Relaxed structures from a DFT study of Si on Ga's site at the Ga core of the 90° Shockley partial in GaAs (F-43m)

They can include metastable forms and reference structures, such as a clean host or a free molecule. Learned potentials proposed many of the starting structures, and made any amorphous part.

The defect in the dipole's cell (As288Ga287Si, charge +1), relaxed in r2SCAN:
576
Lattice="19.6274 -19.6999 0.0151 21.968 19.6999 -0.0305 0 0 16.0337" pbc="T T T"
As 20.434 -16.825 0.011
Ga 22.725 -15.996 0.011
As 15.68 -13.53 0.01
As 22.622 -13.539 0.007
Ga 18.002 -12.708 0.011
As 10.981 -10.251 0.021
As 17.969 -10.247 0.007
Ga 20.288 -9.433 0.005
As 20.323 -6.974 0.005
As 27.2 -6.99 -0.001
Ga 22.64 -6.152 0.002
Ga 29.504 -6.206 0.018
Ga 8.597 -6.116 0.016
As 8.503 -3.657 0.017
As 22.764 -3.692 -0.001
As 29.562 -3.748 0.012
Ga 3.808 -2.866 0.015
Ga 18.193 -2.87 -0.001
As 18.539 -0.425 -0.002
Ga 1.102 0.415 0.022
As 35.446 2.826 0.003
As 7.651 2.877 -0.002
As 21.144 2.871 -0.006
As 14.343 3.017 0.034
Ga 23.477 3.71 -0.008
Ga 37.758 3.712 -0.012
Ga 16.656 3.771 0.021
As 30.603 6.106 0.03
As 16.72 6.196 -0.002
As 23.586 6.164 -0.003
Ga 19.02 6.998 -0.003
Ga 25.916 6.978 0.001
Ga 32.94 6.959 -0.001
As 12.14 9.392 -0.003
As 19.025 9.44 0.002
As 25.95 9.438 -0.002
Ga 14.431 10.202 0.023
Ga 21.324 10.267 -0.006
Ga 28.276 10.262 0.01
As 21.281 12.72 -0.01
As 28.248 12.727 -0.006
Ga 16.687 13.461 -0.01
Ga 23.584 13.544 -0.012
As 23.471 15.999 -0.022
Ga 18.847 16.798 -0.02
As 3.444 -0.416 0.079
Ga 7.904 0.394 0.063
Ga 30.588 3.62 0.085
As 14.403 12.639 0.069
Ga 31.871 -3.019 0.215
Ga 13.895 0.596 0.276
As 32.428 -0.629 0.724
Ga 11.658 0.59 1.298
As 34.722 -0.618 1.742
Ga 12.178 -6.055 1.942
As 12.24 -3.57 1.851
As 28.791 -0.478 1.948
Ga 24.33 0.427 1.932
As 11.036 2.961 1.895
Ga 8.691 7.018 1.945
As 16.983 -16.816 2.011
Ga 19.288 -15.984 2.016
As 19.17 -13.532 2.012
As 26.04 -13.505 1.989
Ga 14.473 -12.743 2.016
Ga 21.475 -12.713 2.01
As 14.467 -10.26 2.009
As 21.438 -10.258 2.007
As 28.302 -10.255 1.988
Ga 30.611 -9.513 2.001
Ga 9.818 -9.389 2.029
Ga 16.801 -9.432 2.014
Ga 23.738 -9.432 2.007
As 30.606 -7.087 2.008
As 16.84 -6.962 2.018
As 23.768 -6.98 2.005
As 9.828 -6.897 2.016
Ga 19.177 -6.153 2.011
Ga 26.071 -6.174 2
As 5.022 -3.671 2.026
As 19.307 -3.692 2.016
As 26.166 -3.718 1.997
Ga 35.105 -3.037 2.008
Ga 21.645 -2.858 2.001
Ga 28.47 -2.935 2.012
Ga 14.684 -2.823 1.978
As 21.975 -0.41 1.983
Ga 17.515 0.405 2.032
Ga 39.269 0.431 1.971
As 4.242 2.871 2
As 17.731 2.865 2.004
As 24.638 2.874 1.986
Ga 34.157 3.575 2.008
Ga 20.036 3.703 2.003
Ga 27.011 3.671 1.997
Ga 6.493 3.757 1.962
Si 13.226 3.814 1.965
As 27.091 6.14 2
As 34.102 6.075 1.995
As 13.271 6.179 1.998
As 20.135 6.157 2.002
Ga 29.439 6.945 2.041
Ga 15.597 6.969 2.01
Ga 22.444 6.991 2.002
As 15.57 9.404 2.025
As 22.475 9.447 2.001
As 29.464 9.432 2.014
Ga 17.867 10.23 2.007
Ga 24.791 10.273 2.001
As 17.827 12.679 2.006
As 24.761 12.733 1.995
Ga 20.113 13.519 1.996
Ga 27.08 13.569 2.001
As 20.001 15.973 1.984
Ga 22.282 16.814 1.981
As 21.954 19.271 1.986
Ga 32.89 -6.305 2.115
Ga 7.342 -2.796 2.063
As 15.225 -0.41 2.056
Ga 4.642 0.421 2.067
As 31.709 2.771 2.138
As 32.853 -3.875 2.239
As 7.026 -0.343 2.205
Ga 31.034 0.396 2.454
As 11.735 -0.364 3.625
Ga 11.18 -2.763 3.909
As 38.073 -0.431 3.914
Ga 27.647 0.404 3.903
Ga 35.691 0.415 3.88
As 14.267 2.893 3.909
Ga 9.87 3.823 3.949
As 9.835 6.244 3.944
As 20.442 -16.824 4.018
Ga 22.733 -15.994 4.021
As 15.677 -13.541 4.015
As 22.617 -13.544 4.014
Ga 18 -12.716 4.015
Ga 24.905 -12.72 4.009
As 10.982 -10.261 4.026
As 17.971 -10.257 4.013
As 24.862 -10.275 4.008
Ga 27.155 -9.477 3.999
Ga 13.305 -9.388 4.005
Ga 20.289 -9.44 4.011
As 20.327 -6.982 4.01
As 27.157 -7.045 4.005
As 13.324 -6.898 3.983
Ga 29.466 -6.338 4.011
Ga 22.639 -6.154 4.007
Ga 15.68 -6.111 4.02
Ga 8.672 -6.005 4.027
As 29.46 -3.923 4
As 36.235 -3.771 4.031
As 22.76 -3.698 4.003
As 15.779 -3.642 4.03
As 8.694 -3.496 4.03
Ga 3.783 -2.878 4.019
Ga 18.163 -2.851 4.017
Ga 25.074 -2.876 3.998
As 3.44 -0.423 4.019
As 25.348 -0.422 3.973
Ga 1.123 0.421 3.995
Ga 14.033 0.372 4.018
Ga 20.879 0.42 4.022
As 28.149 2.828 4.025
As 21.158 2.872 4.004
As 35.417 2.858 3.996
As 7.595 2.994 3.978
Ga 16.595 3.707 3.981
Ga 23.491 3.705 3.996
Ga 37.756 3.701 3.978
As 16.691 6.15 4.018
As 23.599 6.166 4.001
Ga 32.942 6.946 4.008
Ga 12.126 6.998 4.021
Ga 18.997 6.97 4.006
Ga 25.93 6.989 4.002
As 12.137 9.425 3.998
As 19.013 9.417 4.007
As 25.971 9.458 4.001
Ga 14.441 10.192 4.04
Ga 21.313 10.254 4.004
Ga 28.303 10.301 4.01
As 21.272 12.707 4
As 28.306 12.785 3.999
Ga 16.688 13.479 4.018
Ga 23.574 13.533 3.996
As 23.454 15.986 3.987
Ga 18.85 16.817 3.98
As 18.529 -0.408 4.076
Ga 30.571 3.612 4.133
As 30.598 6.098 4.073
As 14.422 12.619 4.077
Ga 31.668 -3.046 4.243
Ga 8.062 0.599 4.291
As 31.154 -0.642 4.771
Ga 10.296 0.59 5.333
As 28.851 -0.626 5.762
As 34.776 -0.482 5.927
Ga 39.248 0.42 5.928
As 10.938 2.913 5.914
As 16.961 -16.824 6.016
Ga 19.274 -15.995 6.02
As 19.16 -13.539 6.022
As 26.042 -13.507 6.024
Ga 14.51 -12.7 6.019
Ga 21.468 -12.722 6.021
As 21.43 -10.266 6.019
As 28.307 -10.258 6.001
As 14.485 -10.232 6.006
Ga 30.612 -9.496 6.025
Ga 9.819 -9.393 6.03
Ga 16.816 -9.422 6.016
Ga 23.73 -9.443 6.011
As 30.606 -7.065 6.034
As 16.854 -6.961 6.01
As 23.754 -6.993 6.013
As 9.828 -6.901 6.028
Ga 19.187 -6.151 6.013
Ga 26.057 -6.203 6.011
Ga 12.174 -6.052 6.005
As 26.126 -3.757 6.011
As 4.997 -3.7 6.015
As 19.317 -3.695 6.009
As 12.225 -3.561 6.002
Ga 28.425 -3.03 5.986
Ga 21.653 -2.864 6.009
Ga 35.078 -2.945 6.018
Ga 7.303 -2.814 6.015
Ga 14.633 -2.772 6.047
As 21.989 -0.417 6.018
Ga 24.308 0.439 5.998
As 4.244 2.877 6.009
As 17.678 2.867 6.001
As 24.62 2.883 6.009
Ga 13.21 3.732 5.969
Ga 20.006 3.691 5.997
Ga 26.978 3.699 6.002
Ga 34.236 3.691 6.038
Ga 6.511 3.754 6.014
As 20.125 6.148 6.01
As 13.263 6.17 5.999
As 27.079 6.16 6.014
As 34.156 6.154 6.011
Ga 8.699 7.008 5.973
Ga 15.562 6.968 6.025
Ga 22.439 6.978 6.004
Ga 29.423 6.973 6.049
As 15.577 9.405 6.04
As 22.47 9.435 6.006
As 29.458 9.45 6.022
Ga 17.873 10.224 6.013
Ga 24.786 10.258 6.004
As 17.84 12.668 6.01
As 24.751 12.716 5.999
Ga 20.118 13.531 6.002
Ga 27.067 13.546 5.997
As 20.005 15.988 5.989
Ga 22.287 16.826 5.99
As 21.973 19.286 5.966
Ga 32.898 -6.294 6.092
As 6.745 -0.403 6.097
Ga 4.465 0.413 6.055
Ga 17.322 0.421 6.064
As 32.867 -3.861 6.172
As 14.922 -0.31 6.182
As 31.909 2.824 6.152
Ga 32.55 0.442 6.46
As 10.194 -0.392 7.639
Ga 10.811 -2.78 7.912
As 25.506 -0.421 7.939
Ga 27.9 0.416 7.898
Ga 35.93 0.391 7.883
Ga 9.868 3.773 7.934
As 20.436 -16.824 8.025
Ga 22.728 -15.996 8.024
As 15.681 -13.529 8.027
As 22.623 -13.539 8.024
Ga 18.002 -12.707 8.029
Ga 24.903 -12.68 8.017
As 10.981 -10.25 8.038
As 17.969 -10.246 8.026
As 24.878 -10.237 8.016
Ga 13.314 -9.413 8.014
Ga 20.288 -9.432 8.023
Ga 27.18 -9.436 8.006
As 20.323 -6.973 8.023
As 27.201 -6.99 8.016
As 13.353 -6.939 7.989
Ga 22.64 -6.151 8.02
Ga 29.506 -6.208 8.032
Ga 8.595 -6.118 8.034
Ga 15.7 -6.131 8.014
As 29.563 -3.75 8.027
As 36.227 -3.794 8.005
As 8.501 -3.661 8.034
As 15.825 -3.671 8.006
As 22.763 -3.691 8.018
Ga 3.809 -2.865 8.031
Ga 18.188 -2.864 8.014
Ga 25.083 -2.863 8.01
As 18.529 -0.419 8.013
As 38.225 -0.436 7.966
Ga 1.104 0.417 8.039
Ga 20.852 0.424 7.998
As 35.447 2.827 8.021
As 7.63 2.876 8
As 21.132 2.873 8.008
As 28.184 2.856 7.984
As 14.359 3 7.994
Ga 23.467 3.709 8.008
Ga 37.76 3.713 8.005
Ga 16.64 3.756 8.015
As 30.603 6.106 8.048
As 9.839 6.205 7.963
As 16.715 6.188 8.024
As 23.583 6.163 8.014
Ga 12.133 6.984 8.001
Ga 19.009 6.996 8.015
Ga 25.914 6.977 8.018
Ga 32.94 6.96 8.017
As 12.135 9.411 8.004
As 19.026 9.44 8.02
As 25.948 9.437 8.015
Ga 14.43 10.208 8.045
Ga 21.324 10.268 8.011
Ga 28.274 10.261 8.027
As 21.282 12.721 8.007
As 28.246 12.725 8.011
Ga 16.688 13.465 8.008
Ga 23.585 13.545 8.004
As 23.472 16 7.995
Ga 18.849 16.8 7.997
As 3.445 -0.415 8.095
Ga 7.904 0.395 8.076
Ga 30.587 3.62 8.103
As 14.404 12.644 8.085
Ga 31.872 -3.018 8.232
Ga 13.881 0.62 8.282
As 32.429 -0.629 8.741
Ga 11.639 0.605 9.319
As 34.722 -0.617 9.759
As 12.238 -3.567 9.867
Ga 24.325 0.428 9.948
As 10.972 2.928 9.912
As 16.987 -16.814 10.028
Ga 19.293 -15.983 10.033
As 19.171 -13.531 10.029
As 26.044 -13.507 10.005
Ga 14.473 -12.741 10.033
Ga 21.476 -12.714 10.027
As 14.466 -10.258 10.026
As 21.44 -10.259 10.024
As 28.305 -10.258 10.005
Ga 30.613 -9.508 10.018
Ga 9.818 -9.388 10.046
Ga 16.8 -9.426 10.03
Ga 23.741 -9.433 10.023
As 30.606 -7.083 10.025
As 16.837 -6.955 10.034
As 23.769 -6.981 10.022
As 9.828 -6.896 10.033
Ga 26.073 -6.175 10.017
Ga 12.177 -6.05 9.959
Ga 19.175 -6.148 10.028
As 5.023 -3.669 10.043
As 19.302 -3.686 10.032
As 26.166 -3.719 10.014
Ga 35.105 -3.035 10.025
Ga 21.641 -2.855 10.018
Ga 28.471 -2.939 10.029
Ga 14.679 -2.805 9.994
As 28.791 -0.48 9.965
As 21.968 -0.407 9.999
Ga 17.499 0.413 10.046
Ga 39.272 0.433 9.989
As 4.239 2.871 10.017
As 17.713 2.871 10.019
As 24.629 2.875 10.004
Ga 34.157 3.576 10.025
Ga 20.017 3.702 10.019
Ga 27.005 3.67 10.014
Ga 6.49 3.753 9.978
Ga 13.21 3.821 9.983
As 27.089 6.139 10.017
As 34.103 6.076 10.012
As 13.275 6.238 10.017
As 20.13 6.156 10.019
Ga 8.698 7.012 9.962
Ga 15.577 6.99 10.026
Ga 22.439 6.99 10.019
As 15.584 9.422 10.042
As 22.474 9.447 10.018
As 29.463 9.432 10.031
Ga 17.874 10.244 10.024
Ga 24.789 10.273 10.018
As 17.833 12.69 10.023
As 24.761 12.733 10.012
Ga 20.118 13.526 10.013
Ga 27.079 13.57 10.018
As 20.005 15.978 10
Ga 22.284 16.818 9.998
As 21.957 19.274 10.003
Ga 32.89 -6.303 10.132
Ga 7.343 -2.794 10.081
As 15.208 -0.393 10.072
Ga 4.645 0.423 10.083
Ga 29.437 6.945 10.058
As 7.029 -0.34 10.22
As 31.709 2.771 10.155
As 32.854 -3.873 10.256
Ga 31.034 0.396 10.47
As 11.754 -0.363 11.648
Ga 11.186 -2.754 11.928
As 38.074 -0.429 11.931
Ga 27.646 0.403 11.918
Ga 35.692 0.416 11.897
Ga 9.854 3.803 11.934
As 20.446 -16.823 12.037
Ga 22.738 -15.994 12.042
As 15.677 -13.541 12.031
As 22.618 -13.544 12.032
Ga 18 -12.715 12.03
Ga 24.907 -12.722 12.024
As 10.982 -10.26 12.043
As 17.971 -10.256 12.028
As 24.865 -10.277 12.025
Ga 27.158 -9.478 12.014
Ga 13.305 -9.385 12.022
Ga 20.29 -9.439 12.027
As 20.326 -6.981 12.025
As 27.158 -7.046 12.022
As 13.323 -6.895 12
Ga 29.468 -6.341 12.031
Ga 22.639 -6.153 12.022
Ga 15.678 -6.102 12.038
Ga 8.672 -6.002 12.044
As 29.461 -3.925 12.019
As 36.236 -3.768 12.048
As 22.759 -3.697 12.018
As 15.773 -3.631 12.049
As 8.697 -3.494 12.048
Ga 3.784 -2.877 12.036
Ga 25.074 -2.876 12.014
Ga 18.158 -2.845 12.035
As 3.443 -0.422 12.037
As 25.346 -0.422 11.988
Ga 1.126 0.422 12.013
Ga 20.872 0.423 12.039
As 28.148 2.827 12.04
As 14.287 2.871 11.982
As 21.144 2.874 12.024
As 35.418 2.858 12.013
As 7.575 2.996 12.007
Ga 16.58 3.689 12.017
Ga 23.48 3.705 12.014
Ga 37.757 3.701 11.995
As 16.686 6.141 12.025
As 9.845 6.232 11.956
As 23.597 6.166 12.017
Ga 32.942 6.946 12.025
Ga 12.132 7.02 12.009
Ga 18.986 6.966 12.021
Ga 25.928 6.989 12.018
As 12.131 9.443 12.025
As 19.014 9.416 12.023
As 25.971 9.458 12.017
Ga 21.312 10.253 12.021
Ga 28.302 10.302 12.027
As 21.273 12.708 12.017
As 28.306 12.786 12.016
Ga 16.689 13.483 12.035
Ga 23.574 13.534 12.013
As 23.455 15.987 12.004
Ga 18.851 16.819 11.997
As 18.522 -0.401 12.091
Ga 14.049 0.397 12.058
Ga 30.57 3.612 12.149
As 30.598 6.098 12.089
Ga 14.439 10.197 12.052
As 14.423 12.623 12.095
Ga 31.668 -3.047 12.261
Ga 8.062 0.606 12.306
As 31.153 -0.642 12.788
Ga 10.302 0.59 13.339
As 28.85 -0.626 13.778
As 34.776 -0.482 13.944
Ga 39.249 0.42 13.945
As 10.939 2.917 13.916
As 16.961 -16.824 14.033
Ga 19.274 -15.995 14.038
As 19.161 -13.539 14.038
As 26.042 -13.506 14.043
Ga 14.51 -12.7 14.035
Ga 21.468 -12.722 14.037
As 21.43 -10.266 14.034
As 28.307 -10.26 14.019
As 14.485 -10.232 14.022
Ga 9.819 -9.393 14.047
Ga 16.816 -9.422 14.031
Ga 23.73 -9.443 14.026
As 16.854 -6.961 14.024
As 23.753 -6.993 14.029
As 9.828 -6.901 14.045
Ga 19.187 -6.151 14.029
Ga 26.057 -6.204 14.027
Ga 12.174 -6.052 14.024
As 26.126 -3.758 14.027
As 4.998 -3.7 14.032
As 19.317 -3.695 14.023
As 12.224 -3.561 14.023
Ga 28.425 -3.03 14.002
Ga 21.653 -2.864 14.025
Ga 35.078 -2.946 14.035
Ga 7.304 -2.813 14.031
As 21.989 -0.417 14.032
Ga 24.308 0.439 14.013
As 4.246 2.877 14.037
As 17.675 2.868 14.038
As 24.62 2.883 14.023
Ga 13.21 3.731 13.981
Ga 20.004 3.691 14.028
Ga 26.977 3.699 14.017
Ga 6.512 3.755 14.043
As 20.125 6.148 14.024
As 13.264 6.169 13.998
As 27.079 6.16 14.03
As 34.156 6.154 14.028
Ga 8.7 7.005 13.971
Ga 15.562 6.967 14.025
Ga 22.439 6.978 14.021
As 22.47 9.435 14.023
As 29.458 9.451 14.039
Ga 17.873 10.224 14.026
Ga 24.786 10.258 14.021
As 17.84 12.668 14.026
As 24.752 12.717 14.016
Ga 20.118 13.53 14.018
Ga 27.067 13.546 14.014
As 20.005 15.987 14.006
Ga 22.287 16.826 14.007
As 21.974 19.286 13.982
Ga 30.611 -9.497 14.05
As 30.606 -7.066 14.06
Ga 32.898 -6.294 14.109
Ga 14.633 -2.778 14.079
As 6.749 -0.402 14.115
Ga 4.468 0.413 14.075
Ga 17.33 0.42 14.089
Ga 34.236 3.691 14.054
Ga 29.423 6.973 14.065
As 15.577 9.404 14.053
As 32.866 -3.861 14.19
As 14.933 -0.317 14.212
As 31.909 2.823 14.168
Ga 32.55 0.441 14.477
As 10.196 -0.38 15.658
Ga 10.814 -2.775 15.933
Ga 27.901 0.417 15.914
Ga 35.929 0.39 15.899
Ga 9.886 3.786 15.923
Ga 24.901 -12.677 16.032
As 24.875 -10.235 16.033
Ga 13.315 -9.416 16.031
Ga 27.177 -9.436 16.021
As 13.354 -6.942 16.006
Ga 15.703 -6.141 16.032
As 36.226 -3.797 16.022
As 15.832 -3.683 16.027
Ga 25.083 -2.863 16.026
As 25.507 -0.421 15.954
As 38.224 -0.438 15.982
Ga 20.86 0.422 16.017
As 28.186 2.856 15.999
As 9.83 6.211 15.977
Ga 12.127 6.962 15.988
